Relaxed structures: P63/mmc Ta4AlC3(0001) on R-3m Sb2Te3(0001)

13 cells of Ta4AlC3(0001) on 7 of Sb2Te3(0001), with [52-70] along [41-50]; the film is strained by +0.8% and +0.8% in the plane and −0.6% along its normal. The learned potential PET-MAD placed the film on the substrate, for up to three pairs of terminations. DFT then relaxed up to 6 Å on each side of the interface, with the rest of the substrate held and the rest of the film rigid, and the same atoms of each slab alone.

The interface (13 Al, 39 C, 42 Sb, 52 Ta and 63 Te atoms), relaxed in r2SCAN+rVV10:
209
Lattice="-2.141 11.1251 0 -8.5641 -7.4168 0 0 0 53.76" pbc="T T F"
Te -6.418 -3.708 6.673
Te -8.559 0 6.673
Te -4.277 0 6.673
Te -10.7 3.709 6.673
Te -6.418 3.709 6.673
Te -2.136 3.709 6.673
Te -4.277 7.417 6.673
Sb -8.56 -2.469 8.364
Sb -4.278 -2.469 8.364
Sb -6.419 1.239 8.364
Sb -2.137 1.239 8.364
Sb -8.56 4.948 8.364
Sb -4.278 4.948 8.364
Sb -2.137 8.656 8.364
Te -8.562 -4.942 10.337
Te -6.421 -1.234 10.337
Te -2.139 -1.234 10.337
Te -8.562 2.474 10.337
Te -4.28 2.474 10.337
Te -6.421 6.183 10.337
Te -2.139 6.183 10.337
Sb -6.423 -3.708 12.304
Sb -8.564 0 12.304
Sb -4.282 0 12.304
Sb 0 0 12.304
Sb -6.423 3.708 12.304
Sb -2.141 3.708 12.304
Sb -4.282 7.417 12.304
Te -8.564 -2.472 14.005
Te -4.282 -2.472 14.005
Te -6.423 1.236 14.005
Te -2.141 1.236 14.005
Te -8.564 4.944 14.005
Te -4.282 4.944 14.005
Te -2.141 8.653 14.005
Te -8.564 -4.945 17.034
Te -6.423 -1.236 17.034
Te -2.141 -1.236 17.034
Te -8.564 2.472 17.034
Te -4.282 2.472 17.034
Te -6.423 6.181 17.034
Te -2.141 6.181 17.034
Sb -6.423 -3.708 18.735
Sb -8.564 0 18.735
Sb -4.282 0 18.735
Sb 0 0 18.735
Sb -6.423 3.708 18.735
Sb -2.141 3.708 18.735
Sb -4.282 7.417 18.735
Te -8.564 -2.472 20.709
Te -4.282 -2.472 20.709
Te -6.423 1.236 20.709
Te -2.141 1.236 20.709
Te -8.564 4.944 20.709
Te -4.282 4.944 20.709
Te -2.141 8.653 20.709
Sb -8.564 -4.945 22.683
Sb -6.423 -1.236 22.683
Sb -2.141 -1.236 22.683
Sb -8.564 2.472 22.683
Sb -4.282 2.472 22.683
Sb -6.423 6.181 22.683
Sb -2.141 6.181 22.683
Te -6.423 -3.708 24.384
Te -8.564 0 24.384
Te -4.282 0 24.384
Te 0 0 24.384
Te -6.423 3.708 24.384
Te -2.141 3.708 24.384
Te -4.282 7.417 24.384
Te -8.564 -2.472 27.413
Te -4.282 -2.472 27.413
Te -6.423 1.236 27.413
Te -2.141 1.236 27.413
Te -8.564 4.944 27.413
Te -4.282 4.944 27.413
Te -2.141 8.653 27.413
Sb -8.564 -4.945 29.114
Sb -6.423 -1.236 29.114
Sb -2.141 -1.236 29.114
Sb -8.564 2.472 29.114
Sb -4.282 2.472 29.114
Sb -6.423 6.181 29.114
Sb -2.141 6.181 29.114
Te -4.288 7.413 31.029
Te -8.593 0.028 31.132
Te -4.275 -0.031 31.093
Te -6.391 3.723 31.116
Te -6.37 -3.736 31.205
Te -2.139 3.769 31.224
Te -0.055 -0.031 31.269
Sb -6.428 1.254 32.724
Sb -8.688 -2.441 33.089
Sb -4.364 -2.375 33.137
Sb -2.087 1.115 33.08
Sb -4.325 4.849 33.142
Sb -8.453 5.065 33.088
Sb -2.085 8.644 33.202
Te -8.554 -4.94 34.694
Te -2.066 -1.425 35.103
Te -6.383 -1.018 35.095
Te -8.467 2.275 35.092
Te -4.532 2.419 35.12
Te -2.358 6.173 35.086
Te -6.294 6.385 35.086
Ta -3.61 -2.65 37.418
Ta -4.951 0.215 37.426
Ta -8.049 0.51 37.428
Ta -6.242 3.043 37.432
Ta -4.435 5.638 37.413
Ta -2.636 8.194 37.411
Ta -8.558 -4.93 37.464
Ta -6.752 -2.36 37.483
Ta -1.805 -0.078 37.486
Ta -3.113 2.769 37.48
Ta -9.378 3.355 37.479
Ta -1.311 5.347 37.488
Ta -7.562 5.91 37.484
C -7.082 -5.968 38.63
C -5.253 -3.408 38.613
C -8.392 -3.129 38.628
C -3.458 -0.841 38.603
C -6.574 -0.556 38.621
C -9.708 -0.26 38.6
C -1.633 1.734 38.633
C -4.77 2.021 38.621
C -7.904 2.295 38.621
C -2.963 4.589 38.614
C -6.08 4.862 38.603
C -4.274 7.433 38.579
C -2.468 9.991 38.612
Ta -6.915 -4.172 39.9
Ta -5.09 -1.604 39.889
Ta -8.226 -1.312 39.896
Ta -0.161 0.688 39.902
Ta -3.294 0.971 39.895
Ta -6.418 1.252 39.883
Ta -9.555 1.53 39.889
Ta -1.468 3.535 39.901
Ta -4.607 3.83 39.887
Ta -7.738 4.1 39.896
Ta -2.793 6.394 39.886
Ta -5.918 6.669 39.886
Ta -4.119 9.236 39.886
C -8.559 -4.93 41.233
C -3.616 -2.651 41.225
C -6.744 -2.357 41.23
C -1.811 -0.088 41.229
C -4.938 0.203 41.226
C -8.066 0.493 41.226
C -3.13 2.772 41.23
C -6.251 3.056 41.227
C -9.38 3.338 41.23
C -1.318 5.348 41.23
C -4.44 5.629 41.224
C -7.561 5.91 41.229
C -2.635 8.193 41.224
Ta -7.074 -5.976 42.544
Ta -5.263 -3.409 42.544
Ta -8.392 -3.124 42.544
Ta -3.451 -0.842 42.544
Ta -6.58 -0.556 42.544
Ta -9.709 -0.271 42.544
Ta -1.639 1.726 42.544
Ta -4.768 2.011 42.544
Ta -7.898 2.296 42.544
Ta -2.957 4.578 42.544
Ta -6.086 4.863 42.544
Ta -4.274 7.431 42.544
Ta -2.463 9.998 42.544
C -6.912 -4.17 43.824
C -5.1 -1.602 43.824
C -8.229 -1.317 43.824
C -0.159 0.68 43.824
C -3.288 0.965 43.824
C -6.418 1.25 43.824
C -9.547 1.536 43.824
C -1.477 3.532 43.824
C -4.606 3.818 43.824
C -7.735 4.103 43.824
C -2.794 6.385 43.824
C -5.923 6.67 43.824
C -4.112 9.238 43.824
Ta -8.562 -4.93 45.004
Ta -3.621 -2.648 45.004
Ta -6.751 -2.363 45.004
Ta -1.81 -0.081 45.004
Ta -4.939 0.205 45.004
Ta -8.068 0.49 45.004
Ta -3.127 2.772 45.004
Ta -6.256 3.057 45.004
Ta -9.386 3.342 45.004
Ta -1.315 5.339 45.004
Ta -4.445 5.625 45.004
Ta -7.574 5.91 45.004
Ta -2.633 8.192 45.004
Al -7.071 -5.975 47.187
Al -5.26 -3.408 47.187
Al -8.389 -3.123 47.187
Al -3.448 -0.841 47.187
Al -6.577 -0.555 47.187
Al -9.707 -0.27 47.187
Al -1.637 1.727 47.187
Al -4.766 2.012 47.187
Al -7.895 2.297 47.187
Al -2.954 4.579 47.187
Al -6.083 4.864 47.187
Al -4.272 7.432 47.187
Al -2.46 9.999 47.187

The strained slab of P63/mmc Ta4AlC3(0001) alone (13 Al, 39 C and 52 Ta atoms), relaxed in r2SCAN+rVV10:
104
Lattice="-2.141 11.1251 0 -8.5641 -7.4168 0 0 0 23.04" pbc="T T F"
Ta -8.555 -4.931 6.66
Ta -3.614 -2.649 6.66
Ta -6.743 -2.364 6.66
Ta -1.802 -0.082 6.66
Ta -4.932 0.203 6.66
Ta -8.061 0.489 6.66
Ta -3.12 2.771 6.66
Ta -6.249 3.056 6.66
Ta -9.378 3.341 6.66
Ta -1.308 5.338 6.66
Ta -4.438 5.623 6.66
Ta -7.567 5.909 6.66
Ta -2.626 8.191 6.66
C -7.071 -5.973 7.807
C -5.26 -3.406 7.807
C -8.389 -3.121 7.807
C -3.448 -0.839 7.807
C -6.577 -0.553 7.807
C -9.706 -0.268 7.807
C -1.636 1.729 7.807
C -4.766 2.014 7.807
C -7.895 2.299 7.807
C -2.954 4.581 7.807
C -6.083 4.867 7.807
C -4.271 7.434 7.807
C -2.46 10.001 7.807
Ta -6.902 -4.162 9.102
Ta -5.091 -1.595 9.102
Ta -8.22 -1.31 9.102
Ta -0.15 0.687 9.102
Ta -3.279 0.972 9.102
Ta -6.408 1.257 9.102
Ta -9.537 1.543 9.102
Ta -1.467 3.539 9.102
Ta -4.596 3.825 9.102
Ta -7.726 4.11 9.102
Ta -2.785 6.392 9.102
Ta -5.914 6.677 9.102
Ta -4.103 9.245 9.102
C -8.556 -4.926 10.437
C -3.615 -2.643 10.437
C -6.745 -2.358 10.437
C -1.804 -0.076 10.437
C -4.933 0.209 10.437
C -8.062 0.494 10.437
C -3.122 2.776 10.437
C -6.251 3.062 10.437
C -9.38 3.347 10.437
C -1.31 5.344 10.437
C -4.439 5.629 10.437
C -7.568 5.914 10.437
C -2.627 8.197 10.437
Ta -7.074 -5.97 11.746
Ta -5.263 -3.403 11.746
Ta -8.392 -3.118 11.746
Ta -3.451 -0.836 11.746
Ta -6.58 -0.551 11.746
Ta -9.709 -0.265 11.746
Ta -1.639 1.732 11.746
Ta -4.769 2.017 11.746
Ta -7.898 2.302 11.746
Ta -2.957 4.584 11.746
Ta -6.086 4.869 11.746
Ta -4.274 7.437 11.746
Ta -2.463 10.004 11.746
C -6.912 -4.164 13.026
C -5.1 -1.596 13.026
C -8.229 -1.311 13.026
C -0.159 0.686 13.026
C -3.288 0.971 13.026
C -6.418 1.256 13.026
C -9.547 1.541 13.026
C -1.477 3.538 13.026
C -4.606 3.824 13.026
C -7.735 4.109 13.026
C -2.794 6.391 13.026
C -5.924 6.676 13.026
C -4.112 9.243 13.026
Ta -8.562 -4.924 14.205
Ta -3.621 -2.642 14.205
Ta -6.751 -2.357 14.205
Ta -1.81 -0.075 14.205
Ta -4.939 0.211 14.205
Ta -8.068 0.496 14.205
Ta -3.127 2.778 14.205
Ta -6.256 3.063 14.205
Ta -9.386 3.348 14.205
Ta -1.316 5.345 14.205
Ta -4.445 5.63 14.205
Ta -7.574 5.916 14.205
Ta -2.633 8.198 14.205
Al -7.072 -5.97 16.388
Al -5.26 -3.402 16.388
Al -8.389 -3.117 16.388
Al -3.448 -0.835 16.388
Al -6.577 -0.55 16.388
Al -9.707 -0.264 16.388
Al -1.637 1.732 16.388
Al -4.766 2.018 16.388
Al -7.895 2.303 16.388
Al -2.954 4.585 16.388
Al -6.083 4.87 16.388
Al -4.272 7.438 16.388
Al -2.46 10.005 16.388

The interface (13 Al, 39 C, 42 Sb, 52 Ta and 63 Te atoms), relaxed in r2SCAN+rVV10:
209
Lattice="-2.141 11.1251 0 -8.5641 -7.4168 0 0 0 53.76" pbc="T T F"
Te -6.418 -3.708 6.682
Te -8.559 0 6.682
Te -4.277 0 6.682
Te -10.7 3.709 6.682
Te -6.418 3.709 6.682
Te -2.136 3.709 6.682
Te -4.277 7.417 6.682
Sb -8.56 -2.469 8.373
Sb -4.278 -2.469 8.373
Sb -6.419 1.239 8.373
Sb -2.137 1.239 8.373
Sb -8.56 4.948 8.373
Sb -4.278 4.948 8.373
Sb -2.137 8.656 8.373
Te -8.562 -4.942 10.345
Te -6.421 -1.234 10.345
Te -2.139 -1.234 10.345
Te -8.562 2.474 10.345
Te -4.28 2.474 10.345
Te -6.421 6.183 10.345
Te -2.139 6.183 10.345
Sb -6.423 -3.708 12.312
Sb -8.564 0 12.312
Sb -4.282 0 12.312
Sb 0 0 12.312
Sb -6.423 3.708 12.312
Sb -2.141 3.708 12.312
Sb -4.282 7.417 12.312
Te -8.564 -2.472 14.014
Te -4.282 -2.472 14.014
Te -6.423 1.236 14.014
Te -2.141 1.236 14.014
Te -8.564 4.944 14.014
Te -4.282 4.944 14.014
Te -2.141 8.653 14.014
Te -8.564 -4.945 17.043
Te -6.423 -1.236 17.043
Te -2.141 -1.236 17.043
Te -8.564 2.472 17.043
Te -4.282 2.472 17.043
Te -6.423 6.181 17.043
Te -2.141 6.181 17.043
Sb -6.423 -3.708 18.744
Sb -8.564 0 18.744
Sb -4.282 0 18.744
Sb 0 0 18.744
Sb -6.423 3.708 18.744
Sb -2.141 3.708 18.744
Sb -4.282 7.417 18.744
Te -8.564 -2.472 20.718
Te -4.282 -2.472 20.718
Te -6.423 1.236 20.718
Te -2.141 1.236 20.718
Te -8.564 4.944 20.718
Te -4.282 4.944 20.718
Te -2.141 8.653 20.718
Sb -8.564 -4.945 22.691
Sb -6.423 -1.236 22.691
Sb -2.141 -1.236 22.691
Sb -8.564 2.472 22.691
Sb -4.282 2.472 22.691
Sb -6.423 6.181 22.691
Sb -2.141 6.181 22.691
Te -6.423 -3.708 24.392
Te -8.564 0 24.392
Te -4.282 0 24.392
Te 0 0 24.392
Te -6.423 3.708 24.392
Te -2.141 3.708 24.392
Te -4.282 7.417 24.392
Te -8.564 -2.472 27.421
Te -4.282 -2.472 27.421
Te -6.423 1.236 27.421
Te -2.141 1.236 27.421
Te -8.564 4.944 27.421
Te -4.282 4.944 27.421
Te -2.141 8.653 27.421
Sb -8.564 -4.945 29.123
Sb -6.423 -1.236 29.123
Sb -2.141 -1.236 29.123
Sb -8.564 2.472 29.123
Sb -4.282 2.472 29.123
Sb -6.423 6.181 29.123
Sb -2.141 6.181 29.123
Te -8.547 -0.011 30.971
Te -4.289 7.45 30.978
Te -6.429 -3.686 31.118
Te -4.331 -0.001 31.098
Te -10.672 3.646 31.123
Te -6.415 3.703 31.213
Te -2.142 3.728 31.155
Sb -8.572 4.971 32.48
Sb -3.57 -1.797 33.127
Sb -3.452 5.352 33.219
Sb -9.764 -0.252 33.52
Sb -9.334 -3.09 33.665
Sb -2.011 0.295 33.941
Sb -6.222 1.157 34.51
Te -6.166 -1.29 35.876
Te -8.38 2.35 35.899
Te -4.229 2.574 35.905
Te -1.754 -1.322 36.298
Te -6.706 6.135 36.299
Te -8.454 -4.994 36.374
Te -2.511 6.235 36.498
Al -6.351 -0.651 38.411
Al -4.527 1.989 38.431
Al -7.698 2.282 38.423
Al -8.871 5.232 38.379
Al -4.918 -3.523 38.475
Al -8.171 -3.309 38.484
Al -3.184 -0.918 38.484
Al -9.527 -0.35 38.521
Al -1.341 1.664 38.48
Al -5.851 4.871 38.457
Al -2.264 9.984 38.493
Al -2.673 4.553 38.569
Al -3.974 7.329 38.552
Ta -8.465 -6.8 40.617
Ta -6.643 -4.229 40.623
Ta -4.836 -1.669 40.599
Ta -7.975 -1.387 40.594
Ta -3.032 0.903 40.593
Ta -6.169 1.186 40.565
Ta -9.298 1.473 40.612
Ta -1.222 3.471 40.646
Ta -4.355 3.76 40.614
Ta -7.48 4.045 40.596
Ta -2.53 6.32 40.724
Ta -5.651 6.605 40.666
Ta -3.851 9.17 40.658
C -8.297 -4.995 41.835
C -3.365 -2.706 41.841
C -6.489 -2.422 41.818
C -1.549 -0.136 41.827
C -4.684 0.144 41.801
C -7.809 0.424 41.808
C -2.878 2.706 41.826
C -6.003 2.989 41.807
C -9.123 3.279 41.816
C -1.037 5.269 41.849
C -7.317 5.841 41.833
C -4.19 5.549 41.857
C -2.366 8.142 41.853
Ta -5.01 -3.466 43.101
Ta -8.138 -3.183 43.099
Ta -3.204 -0.903 43.092
Ta -6.327 -0.617 43.079
Ta -9.448 -0.332 43.108
Ta -1.392 1.658 43.098
Ta -4.518 1.942 43.082
Ta -7.642 2.233 43.083
Ta -2.709 4.507 43.115
Ta -5.832 4.795 43.099
Ta -8.959 5.083 43.1
Ta -4.023 7.371 43.125
Ta -2.204 9.934 43.102
C -8.469 -6.801 44.416
C -6.657 -4.234 44.416
C -4.846 -1.667 44.416
C -7.975 -1.381 44.416
C -3.034 0.901 44.416
C -6.163 1.186 44.416
C -9.293 1.471 44.416
C -1.222 3.468 44.416
C -4.352 3.753 44.416
C -7.481 4.038 44.416
C -2.54 6.321 44.416
C -5.669 6.606 44.416
C -3.858 9.173 44.416
Ta -8.302 -4.992 45.734
Ta -3.361 -2.71 45.734
Ta -6.491 -2.425 45.734
Ta -1.55 -0.142 45.734
Ta -4.679 0.143 45.734
Ta -7.808 0.428 45.734
Ta -2.867 2.71 45.734
Ta -5.996 2.995 45.734
Ta -9.126 3.281 45.734
Ta -1.056 5.277 45.734
Ta -4.185 5.563 45.734
Ta -7.314 5.848 45.734
Ta -2.373 8.13 45.734
C -5.01 -3.47 47.009
C -8.139 -3.185 47.009
C -3.199 -0.903 47.009
C -6.328 -0.618 47.009
C -9.457 -0.332 47.009
C -1.387 1.664 47.009
C -4.516 1.95 47.009
C -7.645 2.235 47.009
C -2.704 4.517 47.009
C -5.834 4.802 47.009
C -8.963 5.088 47.009
C -4.022 7.37 47.009
C -2.21 9.937 47.009
Ta -8.471 -6.798 48.198
Ta -6.659 -4.231 48.198
Ta -4.847 -1.664 48.198
Ta -7.976 -1.378 48.198
Ta -3.036 0.903 48.198
Ta -6.165 1.189 48.198
Ta -9.294 1.474 48.198
Ta -1.224 3.471 48.198
Ta -4.353 3.756 48.198
Ta -7.482 4.041 48.198
Ta -2.542 6.324 48.198
Ta -5.671 6.609 48.198
Ta -3.859 9.176 48.198

The strained slab of P63/mmc Ta4AlC3(0001) alone (13 Al, 39 C and 52 Ta atoms), relaxed in r2SCAN+rVV10:
104
Lattice="-2.141 11.1251 0 -8.5641 -7.4168 0 0 0 23.04" pbc="T T F"
Al -7.055 -6.069 6.591
Al -5.246 -3.502 6.591
Al -8.372 -3.218 6.591
Al -3.434 -0.935 6.591
Al -6.559 -0.652 6.591
Al -9.69 -0.365 6.591
Al -1.621 1.632 6.591
Al -4.749 1.915 6.591
Al -7.878 2.202 6.591
Al -2.938 4.484 6.59
Al -6.067 4.77 6.59
Al -4.256 7.335 6.59
Al -2.445 9.903 6.591
Ta -6.891 -4.264 8.817
Ta -5.079 -1.696 8.817
Ta -8.208 -1.411 8.816
Ta -0.138 0.586 8.816
Ta -3.267 0.871 8.817
Ta -6.396 1.156 8.816
Ta -9.526 1.442 8.816
Ta -1.456 3.438 8.816
Ta -4.585 3.724 8.816
Ta -7.714 4.009 8.816
Ta -2.773 6.291 8.816
Ta -5.902 6.576 8.816
Ta -4.091 9.143 8.816
C -8.541 -5.023 10.014
C -3.6 -2.741 10.014
C -6.73 -2.455 10.014
C -1.789 -0.174 10.013
C -4.918 0.112 10.014
C -8.047 0.397 10.013
C -3.106 2.679 10.013
C -6.236 2.964 10.013
C -9.365 3.25 10.013
C -1.295 5.247 10.013
C -4.424 5.532 10.013
C -7.553 5.817 10.014
C -2.612 8.099 10.013
Ta -7.063 -6.07 11.287
Ta -5.251 -3.503 11.287
Ta -8.38 -3.217 11.287
Ta -3.439 -0.935 11.287
Ta -6.569 -0.65 11.287
Ta -9.698 -0.365 11.287
Ta -1.628 1.632 11.287
Ta -4.757 1.917 11.287
Ta -7.886 2.203 11.287
Ta -2.945 4.485 11.287
Ta -6.074 4.77 11.287
Ta -4.263 7.337 11.287
Ta -2.451 9.905 11.287
C -6.897 -4.262 12.606
C -5.086 -1.694 12.606
C -8.215 -1.409 12.606
C -0.145 0.588 12.606
C -3.274 0.873 12.606
C -6.403 1.158 12.606
C -9.533 1.444 12.606
C -1.462 3.44 12.606
C -4.592 3.726 12.606
C -7.721 4.011 12.606
C -2.78 6.293 12.606
C -5.909 6.578 12.606
C -4.098 9.146 12.606
Ta -8.542 -5.019 13.924
Ta -3.601 -2.737 13.924
Ta -6.731 -2.452 13.924
Ta -1.79 -0.17 13.924
Ta -4.919 0.115 13.924
Ta -8.048 0.4 13.924
Ta -3.107 2.683 13.924
Ta -6.236 2.968 13.924
Ta -9.366 3.253 13.924
Ta -1.296 5.25 13.924
Ta -4.425 5.535 13.924
Ta -7.554 5.82 13.924
Ta -2.613 8.102 13.924
C -7.062 -6.065 15.199
C -5.25 -3.498 15.199
C -8.379 -3.213 15.199
C -3.438 -0.931 15.199
C -6.568 -0.645 15.199
C -9.697 -0.36 15.199
C -1.627 1.637 15.199
C -4.756 1.922 15.199
C -7.885 2.207 15.199
C -2.944 4.489 15.199
C -6.074 4.775 15.199
C -4.262 7.342 15.199
C -2.45 9.909 15.199
Ta -6.899 -4.259 16.388
Ta -5.087 -1.691 16.388
Ta -8.216 -1.406 16.388
Ta -0.146 0.591 16.388
Ta -3.276 0.876 16.388
Ta -6.405 1.161 16.388
Ta -9.534 1.446 16.388
Ta -1.464 3.443 16.388
Ta -4.593 3.728 16.388
Ta -7.722 4.014 16.388
Ta -2.782 6.296 16.388
Ta -5.911 6.581 16.388
Ta -4.099 9.148 16.388
